Relaxed structures from a DFT study of these cases:
- an inhibitor layer of tris(dimethylamino)(methyl)silane (bound by SiMe(NMe2)3 + H* → SiC5H15N2* + C2H7N) on amorphous HfO2 with 6.7 OH per nm²
- a full inhibitor layer of tris(dimethylamino)(methyl)silane (bound by SiMe(NMe2)3 + H* → SiC5H15N2* + C2H7N) on amorphous HfO2 with 6.7 OH per nm²

They can include metastable forms and reference structures, such as a clean host or a free molecule. Learned potentials proposed many of the starting structures, and made any amorphous part.

A slab (C5H28Hf28N2O63Si), relaxed in r2SCAN+rVV10 with the first 49 atoms held:
127
Lattice="11.0452 0 0 -0.3012 10.8186 0 0 0 30" pbc="T T F"
H 3.936 6.808 6
O 4.147 7.473 6.655
H 0.503 1.544 7.021
H 2.618 3.776 7.005
O 1.034 0.885 7.479
O 1.971 3.436 7.627
H 6.892 8.544 7.691
O 1.544 9.102 7.87
O 9.528 8.735 8.066
Hf 3.057 7.979 8.209
H 4.377 10.627 8.22
O 2.018 6.307 8.3
O 4.565 9.685 8.312
O 6.901 8.257 8.61
Hf -0.088 9.996 8.559
O 10.165 4.413 8.75
Hf 2.333 1.742 8.914
O 4.261 1.958 8.916
Hf 1.026 4.792 8.981
H 6.879 6.044 8.958
O 9.872 0.572 9.287
O 6.962 5.309 9.578
O 7.571 2.533 9.751
Hf 8.725 8.243 9.782
O 1.72 0.124 9.932
Hf 5.617 9.168 10.042
O 1.548 3.061 10.13
Hf 8.717 4.309 10.109
O 3.958 7.954 10.117
Hf 5.618 2.347 10.356
O 9.403 6.454 10.389
O 10.53 9.066 10.431
O 5.564 0.263 10.567
Hf 8.797 1.012 10.78
O 7.66 9.826 10.836
O 0.983 5.385 10.872
O 5.046 4.194 10.951
O 6.887 7.56 10.973
O 9.74 2.813 11.216
Hf 6.206 5.764 11.69
O 1.466 8.172 11.661
Hf 0.733 10.249 11.7
Hf -0.152 6.857 11.828
Hf 0.517 3.438 11.92
O 7.726 4.499 11.956
O 4.279 2.079 12.061
O 6.846 1.814 12.203
Hf 3.387 7.977 12.179
O 5.192 9.052 12.168
O 9.957 0.176 12.267
O 0.99 1.486 12.347
O 4.175 6.12 12.34
Hf 5.166 0.302 12.642
O 10.284 5.041 12.588
O 2.784 10.19 12.558
Hf 7.384 8.69 12.748
Hf 4.04 3.973 12.807
O 9.41 8.1 12.801
O 2.079 3.967 13.152
O 6.753 6.882 13.466
O 6.709 10.46 13.477
Hf 7.477 3.141 13.586
O 5.801 4.306 13.606
O 0.44 9.91 13.73
O 0.399 6.861 13.913
Hf 10.779 1.068 13.992
O -0.064 3.158 14.197
O 3.003 8.112 14.247
O 8.857 1.748 14.301
O 4.476 0.03 14.547
Hf 10.242 5.146 14.571
O 8.29 4.712 14.829
Hf 10.15 8.61 14.752
Hf 2.245 10.078 14.76
H 5.726 4.953 14.942
O 7.922 8.753 14.858
O 6.501 1.871 14.951
O 3.873 2.818 15
Hf 7.891 0.15 15.144
O 1.544 1.232 15.08
Hf 1.873 3.329 15.121
O 3.215 5.246 15.092
Hf 7.468 6.652 15.371
Hf 1.911 6.802 15.367
O 9.607 10.525 15.399
O 9.499 6.835 15.608
O 0.745 5.025 15.826
O 5.835 5.395 15.857
O 0.98 8.633 15.863
Hf 4.886 1.396 15.982
O 3.057 10.806 16.703
O 6.581 0.126 16.76
Hf 4.179 4.8 16.91
O 2.422 3.544 17.203
O 2.861 6.515 17.231
O 7.048 7.406 17.167
H 2.677 0.234 17.337
O 5.037 2.874 17.473
H 6.267 10.245 17.47
H 1.708 4.072 17.581
H 9.23 9.624 18.032
H 2.868 6.971 18.073
H 4.678 8.149 18.199
H 5.561 2.989 18.269
H 9.825 7.989 18.268
H 7.926 5.25 18.424
O 4.877 5.365 18.64
Si 7.406 8.017 18.599
C 9.123 8.732 18.658
H 4.218 9.761 18.75
H 5.535 5.959 19.044
C 4.849 8.896 18.976
N 6.258 9.282 18.967
C 7.924 5.478 19.491
H 6.263 0.434 19.622
N 7.185 6.71 19.738
H 9.445 8.992 19.669
H 8.966 5.536 19.841
H 4.538 8.479 19.945
C 6.541 10.363 19.898
H 7.597 10.627 19.866
H 7.443 4.643 20.011
H 6.277 10.11 20.935
C 7.103 7.011 21.157
H 6.52 7.918 21.319
H 8.092 7.151 21.621
H 6.603 6.194 21.688
